Relaxed structures from a DFT study of an adlayer of atomic C on Si-terminated Mo5Si3(110)

They can include metastable forms and reference structures, such as a clean host or a free molecule. Learned potentials proposed many of the starting structures, and made any amorphous part.

A slab (CMo30Si24), relaxed in rev-vdW-DF2 with the first 21 atoms held:
55
Lattice="10.0396 0 0 -0.743 10.012 0 0 0 22.5" pbc="T T F"
Si 9.141 0.834 6
Si 7.344 2.503 6
Si 5.547 4.172 6
Si 3.75 5.84 6
Si 1.953 7.509 6
Si 0.156 9.178 6
Mo 6.842 0.161 7.01
Mo 1.4 1.508 7.01
Mo 3.248 3.498 7.01
Mo 7.846 4.845 7.01
Mo -0.346 6.835 7.01
Mo 4.251 8.183 7.01
Si 4.121 0.834 7.129
Si 0.527 4.172 7.129
Si 6.973 7.509 7.129
Mo 8.93 2.409 8.058
Mo 5.758 2.597 8.058
Mo 5.335 5.746 8.058
Mo 2.164 5.935 8.058
Mo 1.741 9.083 8.058
Mo 8.61 9.272 8.058
Mo 4.996 0.022 9.43
Si 0.793 0.83 9.395
Si 7.469 0.835 9.376
Si 3.879 4.154 9.394
Si 7.217 4.181 9.38
Mo -0.36 4.995 9.435
Mo 7.851 6.693 9.427
Si 0.27 7.511 9.38
Si 3.625 7.508 9.377
Mo 6.085 8.333 9.427
Mo 3.227 1.664 9.454
Mo 1.396 3.365 9.473
Mo 8.964 2.426 10.706
Mo 5.746 2.601 10.72
Mo 5.345 5.763 10.716
Mo 2.149 5.899 10.706
Mo 1.736 9.095 10.72
Mo 8.593 9.261 10.716
Mo 6.805 0.155 11.721
Mo 7.857 4.859 11.743
Mo -0.358 6.823 11.743
Mo 4.255 8.22 11.721
Si 4.1 0.854 11.803
Si 6.967 7.514 11.838
Mo 1.342 1.484 11.873
Mo 3.268 3.558 11.873
Si 0.443 4.25 11.971
Si 7.358 2.501 12.709
Si 1.955 7.495 12.709
Si 9.074 0.82 12.755
Si 5.587 4.203 12.786
Si 3.76 5.909 12.755
Si 0.127 9.135 12.786
C 1.638 3.14 12.922

A slab (CMo30Si24), relaxed in rev-vdW-DF2 with the first 21 atoms held:
55
Lattice="10.0396 0 0 -0.743 10.012 0 0 0 22.5" pbc="T T F"
Si 9.141 0.834 6
Si 7.344 2.503 6
Si 5.547 4.172 6
Si 3.75 5.84 6
Si 1.953 7.509 6
Si 0.156 9.178 6
Mo 6.842 0.161 7.01
Mo 1.4 1.508 7.01
Mo 3.248 3.498 7.01
Mo 7.846 4.845 7.01
Mo -0.346 6.835 7.01
Mo 4.251 8.183 7.01
Si 4.121 0.834 7.129
Si 0.527 4.172 7.129
Si 6.973 7.509 7.129
Mo 8.93 2.409 8.058
Mo 5.758 2.597 8.058
Mo 5.335 5.746 8.058
Mo 2.164 5.935 8.058
Mo 1.741 9.083 8.058
Mo 8.61 9.272 8.058
Mo 5.001 0.005 9.412
Si 0.755 0.839 9.39
Si 7.463 0.829 9.399
Mo 3.242 1.654 9.427
Mo 1.411 3.355 9.42
Si 3.876 4.172 9.385
Si 7.226 4.152 9.39
Mo -0.352 4.992 9.42
Mo 7.855 6.693 9.427
Si 0.28 7.511 9.385
Si 3.621 7.503 9.388
Mo 6.081 8.325 9.412
Mo 5.368 5.757 10.733
Mo 2.147 5.916 10.748
Mo 1.75 9.116 10.733
Mo 8.933 2.412 10.758
Mo 5.744 2.555 10.766
Mo 8.568 9.254 10.766
Mo 1.469 1.547 11.729
Mo 3.228 3.475 11.735
Mo 7.879 4.916 11.729
Mo -0.367 6.813 11.735
Mo 4.238 8.168 11.74
Si 4.152 0.803 11.824
Si 0.521 4.165 11.816
Si 6.939 7.538 11.824
Mo 6.858 0.178 11.879
Si 9.286 0.86 12.812
Si 7.359 2.65 12.812
Si 5.532 4.176 12.752
Si 3.752 5.845 12.768
Si 1.957 7.512 12.768
Si 0.161 9.164 12.752
C 7.597 0.973 13.56

A slab (C4Mo30Si24), relaxed in rev-vdW-DF2 with the first 21 atoms held:
58
Lattice="10.0396 0 0 -0.743 10.012 0 0 0 22.5" pbc="T T F"
Si 9.141 0.834 6
Si 7.344 2.503 6
Si 5.547 4.172 6
Si 3.75 5.84 6
Si 1.953 7.509 6
Si 0.156 9.178 6
Mo 6.842 0.161 7.01
Mo 1.4 1.508 7.01
Mo 3.248 3.498 7.01
Mo 7.846 4.845 7.01
Mo -0.346 6.835 7.01
Mo 4.251 8.183 7.01
Si 4.121 0.834 7.129
Si 0.527 4.172 7.129
Si 6.973 7.509 7.129
Mo 8.93 2.409 8.058
Mo 5.758 2.597 8.058
Mo 5.335 5.746 8.058
Mo 2.164 5.935 8.058
Mo 1.741 9.083 8.058
Mo 8.61 9.272 8.058
Mo 5.01 0.017 9.435
Si 0.798 0.837 9.386
Si 7.488 0.806 9.386
Si 3.885 4.161 9.4
Si 7.22 4.189 9.383
Si 0.259 7.5 9.383
Si 3.654 7.484 9.379
Mo 3.226 1.668 9.454
Mo 1.408 3.352 9.484
Mo -0.361 4.984 9.472
Mo 7.867 6.688 9.487
Mo 6.081 8.328 9.476
Mo 8.933 2.408 10.691
Mo 5.745 2.62 10.689
Mo 5.36 5.75 10.729
Mo 2.146 5.895 10.695
Mo 1.77 9.057 10.659
Mo 8.661 9.261 10.725
Mo 6.721 0.254 11.79
Mo 4.128 8.187 11.82
Si 3.991 0.932 11.864
Mo 1.323 1.432 11.906
Mo 3.251 3.534 11.891
Mo 7.836 4.783 11.868
Mo -0.222 6.805 11.859
Si 7.025 7.531 11.856
Si 0.496 4.157 12.004
C 7.532 9.155 12.623
Si 7.343 2.477 12.782
Si 5.551 4.132 12.805
Si 3.773 5.855 12.765
Si 1.985 7.475 12.787
Si 0.26 9.123 12.775
C 4.392 9.834 12.882
Si 9.103 0.76 12.963
C 1.672 3.059 12.972
C 9.352 5.294 13.004

A slab (C4Mo30Si24), relaxed in rev-vdW-DF2 with the first 21 atoms held:
58
Lattice="10.0396 0 0 -0.743 10.012 0 0 0 22.5" pbc="T T F"
Si 9.141 0.834 6
Si 7.344 2.503 6
Si 5.547 4.172 6
Si 3.75 5.84 6
Si 1.953 7.509 6
Si 0.156 9.178 6
Mo 6.842 0.161 7.01
Mo 1.4 1.508 7.01
Mo 3.248 3.498 7.01
Mo 7.846 4.845 7.01
Mo -0.346 6.835 7.01
Mo 4.251 8.183 7.01
Si 4.121 0.834 7.129
Si 0.527 4.172 7.129
Si 6.973 7.509 7.129
Mo 8.93 2.409 8.058
Mo 5.758 2.597 8.058
Mo 5.335 5.746 8.058
Mo 2.164 5.935 8.058
Mo 1.741 9.083 8.058
Mo 8.61 9.272 8.058
Si 0.801 0.832 9.376
Si 7.46 0.822 9.388
Mo 1.414 3.369 9.431
Si 3.894 4.141 9.387
Si 7.23 4.168 9.404
Si 0.282 7.508 9.395
Si 3.652 7.513 9.377
Mo 6.08 8.345 9.446
Mo 5 0.033 9.496
Mo 3.227 1.654 9.543
Mo 9.666 5.011 9.456
Mo 7.84 6.689 9.464
Mo 8.951 2.378 10.669
Mo 5.321 5.741 10.681
Mo 2.146 5.997 10.685
Mo 1.774 9.119 10.706
Mo 8.626 9.25 10.676
Mo 5.766 2.607 10.771
Mo 6.904 0.129 11.836
Mo 1.278 1.545 11.834
Mo 3.078 3.677 11.795
Mo 4.227 8.126 11.838
Si 0.357 4.318 11.869
Mo 7.78 4.803 11.908
Mo -0.37 6.904 11.869
Si 6.88 7.575 11.882
Si 4.139 1.006 12.079
Si 7.43 2.457 12.743
C 4.646 2.682 12.657
Si 9.136 0.786 12.77
Si 3.748 5.875 12.816
Si 1.937 7.518 12.768
Si 0.197 9.214 12.758
C 1.498 3.208 12.882
C 8.034 6.498 12.909
C 4.518 9.771 12.884
Si 5.541 4.235 12.974

A slab (C4Mo30Si24), relaxed in rev-vdW-DF2 with the first 21 atoms held:
58
Lattice="10.0396 0 0 -0.743 10.012 0 0 0 22.5" pbc="T T F"
Si 9.141 0.834 6
Si 7.344 2.503 6
Si 5.547 4.172 6
Si 3.75 5.84 6
Si 1.953 7.509 6
Si 0.156 9.178 6
Mo 6.842 0.161 7.01
Mo 1.4 1.508 7.01
Mo 3.248 3.498 7.01
Mo 7.846 4.845 7.01
Mo -0.346 6.835 7.01
Mo 4.251 8.183 7.01
Si 4.121 0.834 7.129
Si 0.527 4.172 7.129
Si 6.973 7.509 7.129
Mo 8.93 2.409 8.058
Mo 5.758 2.597 8.058
Mo 5.335 5.746 8.058
Mo 2.164 5.935 8.058
Mo 1.741 9.083 8.058
Mo 8.61 9.272 8.058
Si 0.783 0.83 9.398
Si 7.485 0.813 9.393
Mo 3.219 1.675 9.45
Si 3.869 4.161 9.389
Si 7.232 4.175 9.393
Mo 7.841 6.689 9.442
Si 0.265 7.483 9.428
Si 3.623 7.514 9.385
Mo 6.076 8.349 9.439
Mo 5.002 0.029 9.45
Mo 1.402 3.37 9.464
Mo 9.648 5.006 9.455
Mo 8.955 2.391 10.707
Mo 5.77 2.595 10.683
Mo 5.332 5.743 10.683
Mo 2.149 5.943 10.73
Mo 1.714 9.079 10.698
Mo 8.644 9.249 10.757
Mo 6.847 0.214 11.847
Mo 3.266 3.553 11.845
Mo 4.258 8.186 11.813
Si 3.963 0.937 11.881
Mo 1.356 1.569 11.862
Si 0.387 4.317 11.91
Mo 7.792 4.816 11.858
Si 6.855 7.658 11.855
Mo -0.339 6.918 12.031
Si 9.113 0.847 12.785
Si 7.342 2.511 12.768
Si 5.538 4.144 12.764
Si 3.794 5.85 12.757
C 7.922 6.494 12.835
Si 2.113 7.538 12.79
C 4.427 9.892 12.843
C 1.598 3.239 12.885
Si 0.2 9.352 12.863
C 0.531 7.741 13.667

A slab (C6Mo30Si24), relaxed in rev-vdW-DF2 with the first 21 atoms held:
60
Lattice="10.0396 0 0 -0.743 10.012 0 0 0 22.5" pbc="T T F"
Si 9.141 0.834 6
Si 7.344 2.503 6
Si 5.547 4.172 6
Si 3.75 5.84 6
Si 1.953 7.509 6
Si 0.156 9.178 6
Mo 6.842 0.161 7.01
Mo 1.4 1.508 7.01
Mo 3.248 3.498 7.01
Mo 7.846 4.845 7.01
Mo -0.346 6.835 7.01
Mo 4.251 8.183 7.01
Si 4.121 0.834 7.129
Si 0.527 4.172 7.129
Si 6.973 7.509 7.129
Mo 8.93 2.409 8.058
Mo 5.758 2.597 8.058
Mo 5.335 5.746 8.058
Mo 2.164 5.935 8.058
Mo 1.741 9.083 8.058
Mo 8.61 9.272 8.058
Si 0.765 0.841 9.372
Si 7.512 0.791 9.432
Si 3.901 4.175 9.415
Si 7.208 4.187 9.384
Mo 9.664 4.997 9.368
Mo 7.891 6.708 9.432
Si 0.292 7.535 9.382
Si 3.655 7.49 9.399
Mo 5.018 0.03 9.461
Mo 3.225 1.665 9.457
Mo 1.414 3.363 9.453
Mo 6.085 8.335 9.452
Mo 8.895 2.463 10.729
Mo 5.778 2.606 10.744
Mo 2.124 5.922 10.74
Mo 5.366 5.767 10.79
Mo 1.774 9.107 10.765
Mo 8.824 9.246 10.887
Mo 1.345 1.524 11.811
Mo -0.306 6.618 11.765
Si 6.998 7.559 11.812
Mo 4.131 8.212 11.84
Mo 6.759 0.173 11.912
Si 4.073 0.994 11.891
Mo 3.243 3.546 11.873
Si 0.466 4.169 11.891
Mo 7.785 4.817 11.86
C 0.424 9.57 12.319
Si 3.689 5.899 12.795
Si 1.873 7.529 12.844
C 7.725 9.19 12.847
Si 9.141 1.037 12.93
Si 7.29 2.454 12.861
C 1.644 3.139 12.948
Si 5.431 4.22 12.877
C 4.392 9.864 12.956
Si 9.38 8.641 13.487
C 7.111 4.139 13.622
C 0.248 7.071 13.633

A slab (C6Mo30Si24), relaxed in rev-vdW-DF2 with the first 21 atoms held:
60
Lattice="10.0396 0 0 -0.743 10.012 0 0 0 22.5" pbc="T T F"
Si 9.141 0.834 6
Si 7.344 2.503 6
Si 5.547 4.172 6
Si 3.75 5.84 6
Si 1.953 7.509 6
Si 0.156 9.178 6
Mo 6.842 0.161 7.01
Mo 1.4 1.508 7.01
Mo 3.248 3.498 7.01
Mo 7.846 4.845 7.01
Mo -0.346 6.835 7.01
Mo 4.251 8.183 7.01
Si 4.121 0.834 7.129
Si 0.527 4.172 7.129
Si 6.973 7.509 7.129
Mo 8.93 2.409 8.058
Mo 5.758 2.597 8.058
Mo 5.335 5.746 8.058
Mo 2.164 5.935 8.058
Mo 1.741 9.083 8.058
Mo 8.61 9.272 8.058
Si 0.803 0.821 9.408
Si 7.494 0.856 9.42
Mo 1.378 3.355 9.413
Si 7.241 4.139 9.387
Si 3.836 4.17 9.392
Mo 9.636 5.034 9.39
Si 0.256 7.526 9.392
Si 3.675 7.499 9.378
Mo 5.01 0.011 9.454
Mo 3.238 1.657 9.457
Mo 7.832 6.694 9.46
Mo 6.086 8.35 9.452
Mo 5.681 2.608 10.745
Mo 2.126 6.034 10.686
Mo 1.755 9.08 10.749
Mo 8.653 9.323 10.743
Mo 9.117 2.409 10.845
Mo 5.307 5.594 10.774
C 1.019 2.951 11.498
Mo 2.957 3.669 11.843
Si 0.289 4.604 11.792
Si 6.865 7.573 11.82
Mo 6.999 0.251 11.902
Si 4.284 0.658 11.878
Mo 7.721 4.823 11.886
Mo -0.445 6.94 11.864
Mo 4.27 8.171 11.862
Mo 1.718 1.191 12.179
C 5.808 3.98 12.351
Si 3.761 5.967 12.834
Si 1.912 7.533 12.769
Si 9.23 0.836 12.909
Si 7.279 2.567 12.908
C 7.947 6.494 12.905
C 3.423 1.872 13.029
Si 0.099 9.048 12.964
C 4.72 9.64 13.008
Si 4.651 3.156 13.742
C 3.371 4.468 13.702

A slab (C6Mo30Si24), relaxed in rev-vdW-DF2 with the first 21 atoms held:
60
Lattice="10.0396 0 0 -0.743 10.012 0 0 0 22.5" pbc="T T F"
Si 9.141 0.834 6
Si 7.344 2.503 6
Si 5.547 4.172 6
Si 3.75 5.84 6
Si 1.953 7.509 6
Si 0.156 9.178 6
Mo 6.842 0.161 7.01
Mo 1.4 1.508 7.01
Mo 3.248 3.498 7.01
Mo 7.846 4.845 7.01
Mo -0.346 6.835 7.01
Mo 4.251 8.183 7.01
Si 4.121 0.834 7.129
Si 0.527 4.172 7.129
Si 6.973 7.509 7.129
Mo 8.93 2.409 8.058
Mo 5.758 2.597 8.058
Mo 5.335 5.746 8.058
Mo 2.164 5.935 8.058
Mo 1.741 9.083 8.058
Mo 8.61 9.272 8.058
Si 0.257 7.413 9.348
Si 7.432 0.83 9.382
Si 0.753 0.86 9.371
Si 3.911 4.198 9.415
Si 7.252 4.189 9.375
Si 3.564 7.564 9.399
Mo 4.972 0.047 9.533
Mo 3.234 1.671 9.487
Mo 1.427 3.361 9.458
Mo 9.666 4.969 9.45
Mo 7.848 6.673 9.456
Mo 6.056 8.316 9.453
Mo 1.569 9.037 10.616
Mo 8.906 2.316 10.734
Mo 5.819 2.713 10.677
Mo 2.194 5.91 10.748
Mo 8.674 9.21 10.735
Mo 5.3 5.984 10.822
C 5.602 7.989 11.619
Mo 1.431 1.536 11.773
Mo 6.221 9.999 11.769
Mo 3.27 3.604 11.872
Si 0.427 4.154 11.854
Mo 7.822 4.703 11.906
Mo -0.262 6.741 11.867
Si 7.313 7.444 11.947
Si 4.164 1.008 11.985
Mo 3.63 8.312 11.989
C 1.997 9.918 12.578
Si 9.308 0.751 12.831
C 5 2.525 12.798
C 1.662 3.146 12.907
Si 5.538 4.386 12.931
Si 3.736 5.883 12.933
Si 6.984 2.465 12.952
C 8.24 6.278 13.045
Si 0.306 9.144 12.958
Si 1.785 7.086 13.175
C 7.601 0.837 13.49

A slab (C6Mo30Si24), relaxed in rev-vdW-DF2 with the first 21 atoms held:
60
Lattice="10.0396 0 0 -0.743 10.012 0 0 0 22.5" pbc="T T F"
Si 9.141 0.834 6
Si 7.344 2.503 6
Si 5.547 4.172 6
Si 3.75 5.84 6
Si 1.953 7.509 6
Si 0.156 9.178 6
Mo 6.842 0.161 7.01
Mo 1.4 1.508 7.01
Mo 3.248 3.498 7.01
Mo 7.846 4.845 7.01
Mo -0.346 6.835 7.01
Mo 4.251 8.183 7.01
Si 4.121 0.834 7.129
Si 0.527 4.172 7.129
Si 6.973 7.509 7.129
Mo 8.93 2.409 8.058
Mo 5.758 2.597 8.058
Mo 5.335 5.746 8.058
Mo 2.164 5.935 8.058
Mo 1.741 9.083 8.058
Mo 8.61 9.272 8.058
Si 0.749 0.807 9.396
Si 7.498 0.823 9.406
Mo 3.199 1.662 9.447
Si 3.896 4.145 9.385
Si 7.249 4.185 9.406
Mo -0.362 5.015 9.399
Mo 7.867 6.712 9.444
Si 0.292 7.522 9.388
Si 3.615 7.544 9.396
Mo 6.065 8.355 9.398
Mo 4.985 0.041 9.457
Mo 1.407 3.364 9.458
Mo 5.781 2.66 10.723
Mo 5.346 5.748 10.733
Mo 2.263 5.873 10.726
Mo 8.942 2.452 10.764
Mo 1.603 9.102 10.827
Mo 8.639 9.15 10.848
Mo 6.832 0.298 11.848
Mo 1.292 1.504 11.844
Mo -0.021 6.671 11.843
Si 6.595 7.702 11.765
Si 4.015 0.966 11.85
Mo 3.236 3.503 11.855
Si 0.484 4.191 11.907
Mo 7.78 5.008 11.901
Mo 4.181 8.268 11.85
C 0.003 9.578 12.431
C 8.182 7.292 12.512
Si 7.399 2.532 12.796
Si 5.456 4.198 12.849
Si 3.795 5.879 12.776
Si 9.143 0.788 12.872
Si 2.113 7.564 12.92
C 4.439 9.947 12.895
C 1.66 3.113 12.957
C 7.139 4.167 13.601
C 0.601 7.089 13.734
Si 9.267 8.31 13.718

A slab (C8Mo30Si24), relaxed in rev-vdW-DF2 with the first 21 atoms held:
62
Lattice="10.0396 0 0 -0.743 10.012 0 0 0 22.5" pbc="T T F"
Si 9.141 0.834 6
Si 7.344 2.503 6
Si 5.547 4.172 6
Si 3.75 5.84 6
Si 1.953 7.509 6
Si 0.156 9.178 6
Mo 6.842 0.161 7.01
Mo 1.4 1.508 7.01
Mo 3.248 3.498 7.01
Mo 7.846 4.845 7.01
Mo -0.346 6.835 7.01
Mo 4.251 8.183 7.01
Si 4.121 0.834 7.129
Si 0.527 4.172 7.129
Si 6.973 7.509 7.129
Mo 8.93 2.409 8.058
Mo 5.758 2.597 8.058
Mo 5.335 5.746 8.058
Mo 2.164 5.935 8.058
Mo 1.741 9.083 8.058
Mo 8.61 9.272 8.058
Si 7.292 4.269 9.315
Si 0.699 0.835 9.404
Si 7.48 0.808 9.368
Mo 3.21 1.604 9.408
Si 3.911 4.102 9.383
Mo -0.333 5.046 9.362
Si 0.306 7.566 9.416
Mo 6.057 8.331 9.435
Mo 4.244 10.004 9.407
Mo 1.436 3.365 9.472
Mo 7.902 6.779 9.499
Si 3.59 7.465 9.459
Mo 5.905 2.702 10.586
Mo 5.33 5.656 10.724
Mo 8.884 2.391 10.768
Mo 2.212 5.71 10.886
Mo 1.698 9.054 10.954
Mo 8.568 9.531 11.107
C 1.991 3.712 11.62
Mo 6.623 0.118 11.699
Mo 1.591 1.618 11.661
Si 4.1 0.797 11.819
Si 0.211 4.217 11.791
Mo 7.76 4.771 11.811
Mo -0.285 6.732 11.805
Mo 4.318 8.182 11.815
Si 7.063 7.564 11.88
Mo 3.914 3.463 12.206
C 0.212 9.71 12.388
C 8.412 1.066 12.515
C 5.484 1.831 12.552
C 5.725 6.61 12.817
Si 7.195 2.437 12.898
Si 3.755 5.948 12.897
Si 1.956 7.465 12.895
Si -0.044 0.988 13.543
C 7.434 4.079 13.658
C 0.315 7.178 13.657
Si 9.197 8.593 13.715
Si 5.927 5.055 13.827
C 4.206 4.433 13.883

A slab (C8Mo30Si24), relaxed in rev-vdW-DF2 with the first 21 atoms held:
62
Lattice="10.0396 0 0 -0.743 10.012 0 0 0 22.5" pbc="T T F"
Si 9.141 0.834 6
Si 7.344 2.503 6
Si 5.547 4.172 6
Si 3.75 5.84 6
Si 1.953 7.509 6
Si 0.156 9.178 6
Mo 6.842 0.161 7.01
Mo 1.4 1.508 7.01
Mo 3.248 3.498 7.01
Mo 7.846 4.845 7.01
Mo -0.346 6.835 7.01
Mo 4.251 8.183 7.01
Si 4.121 0.834 7.129
Si 0.527 4.172 7.129
Si 6.973 7.509 7.129
Mo 8.93 2.409 8.058
Mo 5.758 2.597 8.058
Mo 5.335 5.746 8.058
Mo 2.164 5.935 8.058
Mo 1.741 9.083 8.058
Mo 8.61 9.272 8.058
Si 3.619 7.505 9.298
Mo 6.068 8.333 9.344
Si 0.767 0.826 9.398
Si 7.43 0.876 9.391
Mo 3.199 1.669 9.44
Si 3.883 4.113 9.382
Si 7.236 4.193 9.378
Mo 9.664 5.018 9.423
Mo 7.883 6.726 9.434
Si 0.339 7.535 9.437
Mo 1.4 3.36 9.462
Mo 4.942 0.02 9.571
Mo 5.373 5.645 10.672
Mo 2.257 5.922 10.738
Mo 8.642 9.18 10.728
Mo 8.896 2.452 10.82
Mo 5.978 2.651 10.901
Mo 1.65 9.156 11.014
Mo 4.235 7.848 11.619
C 3.994 9.811 11.709
Mo 6.138 9.952 11.749
Si 6.772 7.505 11.8
Mo 1.252 1.517 11.865
Mo 3.11 3.633 11.859
Si 0.457 4.283 11.868
Mo 7.806 5.024 11.865
Mo -0.043 6.754 11.92
Si 3.839 1.312 11.993
C 7.591 3.062 12.358
C -0.234 9.487 12.455
Si 9.123 0.783 12.796
C 4.921 2.592 12.947
C 1.531 3.191 12.947
Si 3.75 5.789 12.935
C 8.136 6.82 12.896
Si 5.584 4.386 12.962
Si 2.18 7.592 12.993
Si 6.593 1.95 13.423
C 7.521 0.391 13.596
C 0.668 7.135 13.788
Si 9.156 8.112 13.906

A slab (C8Mo30Si24), relaxed in rev-vdW-DF2 with the first 21 atoms held:
62
Lattice="10.0396 0 0 -0.743 10.012 0 0 0 22.5" pbc="T T F"
Si 9.141 0.834 6
Si 7.344 2.503 6
Si 5.547 4.172 6
Si 3.75 5.84 6
Si 1.953 7.509 6
Si 0.156 9.178 6
Mo 6.842 0.161 7.01
Mo 1.4 1.508 7.01
Mo 3.248 3.498 7.01
Mo 7.846 4.845 7.01
Mo -0.346 6.835 7.01
Mo 4.251 8.183 7.01
Si 4.121 0.834 7.129
Si 0.527 4.172 7.129
Si 6.973 7.509 7.129
Mo 8.93 2.409 8.058
Mo 5.758 2.597 8.058
Mo 5.335 5.746 8.058
Mo 2.164 5.935 8.058
Mo 1.741 9.083 8.058
Mo 8.61 9.272 8.058
Si 7.461 0.824 9.415
Si 0.754 0.861 9.383
Mo 3.244 1.683 9.438
Si 3.938 4.167 9.408
Si 7.204 4.194 9.389
Mo 9.661 4.985 9.441
Si 0.245 7.448 9.356
Si 3.578 7.557 9.366
Mo 6.077 8.307 9.437
Mo 4.995 0.031 9.49
Mo 1.435 3.368 9.453
Mo 7.874 6.701 9.459
Mo 1.572 9.057 10.576
Mo 8.973 2.441 10.675
Mo 2.203 5.913 10.721
Mo 5.351 5.857 10.778
Mo 5.994 2.586 10.899
Mo 8.59 9.409 10.922
C 5.517 7.793 11.554
Mo 1.389 1.433 11.822
Mo 3.172 3.592 11.833
Si 0.506 4.242 11.842
Mo 5.903 9.796 11.781
Si 4.082 0.998 11.855
Mo 7.851 4.738 11.897
Mo -0.204 6.763 11.859
Si 7.312 7.501 11.945
Mo 3.526 8.105 11.947
C 7.704 2.706 12.457
C 2.141 9.842 12.607
C 4.788 2.603 12.822
Si 8.58 0.994 12.922
C 1.609 3.102 12.887
Si 3.736 5.798 12.943
C 0.103 0.244 13.002
Si 5.557 4.408 12.976
C 8.247 6.333 13.012
Si 0.59 8.981 13.06
Si 1.739 6.825 13.409
Si 6.328 1.95 13.523
C 7.018 0.284 13.671

A slab (C10Mo30Si24), relaxed in rev-vdW-DF2 with the first 21 atoms held:
64
Lattice="10.0396 0 0 -0.743 10.012 0 0 0 22.5" pbc="T T F"
Si 9.141 0.834 6
Si 7.344 2.503 6
Si 5.547 4.172 6
Si 3.75 5.84 6
Si 1.953 7.509 6
Si 0.156 9.178 6
Mo 6.842 0.161 7.01
Mo 1.4 1.508 7.01
Mo 3.248 3.498 7.01
Mo 7.846 4.845 7.01
Mo -0.346 6.835 7.01
Mo 4.251 8.183 7.01
Si 4.121 0.834 7.129
Si 0.527 4.172 7.129
Si 6.973 7.509 7.129
Mo 8.93 2.409 8.058
Mo 5.758 2.597 8.058
Mo 5.335 5.746 8.058
Mo 2.164 5.935 8.058
Mo 1.741 9.083 8.058
Mo 8.61 9.272 8.058
Si 7.259 4.243 9.317
Mo 5.017 0.025 9.413
Si 7.54 0.817 9.448
Si 0.652 0.89 9.394
Mo 3.2 1.601 9.395
Si 3.888 4.07 9.354
Mo -0.363 5.029 9.384
Si 0.291 7.535 9.419
Si 3.609 7.468 9.357
Mo 6.059 8.335 9.431
Mo 1.397 3.347 9.466
Mo 7.877 6.736 9.571
Mo 5.861 2.73 10.63
Mo 5.234 5.605 10.72
Mo 2.198 5.721 10.765
Mo 8.82 9.21 10.882
Mo 8.825 2.43 10.989
Mo 1.746 9.004 10.979
C 1.944 3.721 11.574
Mo 4.21 8.246 11.63
Mo 1.612 1.592 11.654
Mo 6.832 0.242 11.817
Si 4.149 0.821 11.813
Si 0.195 4.302 11.816
Mo 7.732 4.838 11.813
Si 6.791 7.443 11.82
Mo -0.068 6.841 12.017
Mo 3.83 3.539 12.226
C 2.195 7.278 12.378
C 0.199 9.794 12.44
C 5.427 1.913 12.605
C 7.45 8.942 12.577
Si 3.551 6.055 12.835
C 5.308 6.814 12.834
C 8.3 1.501 12.859
Si 6.998 2.701 13.134
Si -0.039 1.408 13.551
Si 8.927 8.93 13.598
C 7.244 4.413 13.693
Si 5.693 5.293 13.809
Si 1.45 8.256 13.827
C 3.995 4.566 13.883
C -0.245 7.353 13.872

A slab (C10Mo30Si24), relaxed in rev-vdW-DF2 with the first 21 atoms held:
64
Lattice="10.0396 0 0 -0.743 10.012 0 0 0 22.5" pbc="T T F"
Si 9.141 0.834 6
Si 7.344 2.503 6
Si 5.547 4.172 6
Si 3.75 5.84 6
Si 1.953 7.509 6
Si 0.156 9.178 6
Mo 6.842 0.161 7.01
Mo 1.4 1.508 7.01
Mo 3.248 3.498 7.01
Mo 7.846 4.845 7.01
Mo -0.346 6.835 7.01
Mo 4.251 8.183 7.01
Si 4.121 0.834 7.129
Si 0.527 4.172 7.129
Si 6.973 7.509 7.129
Mo 8.93 2.409 8.058
Mo 5.758 2.597 8.058
Mo 5.335 5.746 8.058
Mo 2.164 5.935 8.058
Mo 1.741 9.083 8.058
Mo 8.61 9.272 8.058
Si 7.251 4.239 9.315
Si 0.263 7.548 9.346
Si 7.527 0.784 9.434
Si 0.685 0.915 9.372
Mo 3.243 1.63 9.392
Si 3.913 4.107 9.371
Mo -0.349 5.03 9.386
Si 3.61 7.414 9.367
Mo 4.258 10 9.425
Mo 1.431 3.368 9.463
Mo 6.051 8.301 9.451
Mo 7.858 6.714 9.572
Mo 5.922 2.634 10.623
Mo 5.285 5.549 10.809
Mo 1.607 9.175 10.847
Mo 8.736 9.227 10.783
Mo 8.837 2.39 10.973
Mo 2.249 5.718 10.955
C 2.014 3.727 11.578
Mo 4.05 8.103 11.641
Mo 1.624 1.642 11.674
Mo 6.912 0.148 11.839
Si 4.201 0.745 11.825
Si 0.238 4.242 11.796
Mo 7.796 4.788 11.802
Mo -0.072 6.824 11.826
Si 6.647 7.44 11.89
C 2.007 7.646 12.111
Mo 3.926 3.425 12.195
C 0.066 9.871 12.299
C 5.523 1.803 12.605
C 7.462 8.835 12.69
C 8.361 1.421 12.842
C 5.174 6.706 12.91
Si 7.075 2.628 13.153
Si 3.47 5.811 13.182
Si 9.086 8.803 13.504
Si 0.013 1.325 13.563
C 7.382 4.348 13.699
Si 5.784 5.14 13.663
C -0.205 7.174 13.81
C 4.203 4.251 13.914
Si 1.628 7.118 13.856
